Relaxed surfaces of PtTa2Se7 (C2/m)

Miller indices refer to the conventional cell with roughly a = 15.7 Å, b = 3.6 Å, c = 19.0 Å, beta = 109.4°. A slab's termination, or an adsorbate's site, needn't be the most stable one. Unless it was free, the lattice is the bulk crystal's, which may come from another functional.

A (100) slab (4 Pt, 28 Se and 8 Ta atoms), relaxed in r2SCAN+D4:
40
Lattice="3.5524 0 0 0 18.8622 0 0 0 27.6462" pbc="T T F"
Se 0 7.748 7.468
Se 0 5.19 8.023
Se 1.776 2.057 8.167
Se 0 17.998 8.996
Ta 1.776 6.779 9.137
Se 1.776 14.962 9.052
Pt 0 3.058 9.658
Se 1.776 9.458 9.765
Ta 1.776 0.637 10.211
Se 0 11.999 10.157
Se 1.776 4.483 10.682
Ta 0 15.853 10.663
Se 0 7.033 11.091
Pt 1.776 13.432 11.183
Ta 0 9.707 11.718
Se 0 1.547 11.804
Se 1.776 17.351 11.879
Se 0 14.419 12.691
Se 1.776 11.298 12.821
Se 1.776 8.754 13.404
Se 1.776 5.348 14.242
Se 1.776 2.804 14.826
Se 0 18.545 14.955
Se 0 12.555 15.843
Se 1.776 15.613 15.767
Ta 0 4.395 15.928
Pt 1.776 0.67 16.463
Se 0 7.069 16.555
Se 1.776 9.619 16.964
Ta 0 17.112 16.983
Ta 1.776 13.466 17.435
Se 0 2.103 17.489
Se 1.776 4.645 17.881
Pt 0 11.045 17.988
Ta 1.776 7.323 18.509
Se 1.776 18.003 18.594
Se 0 14.967 18.65
Se 1.776 12.045 19.479
Se 0 8.913 19.623
Se 0 6.354 20.178
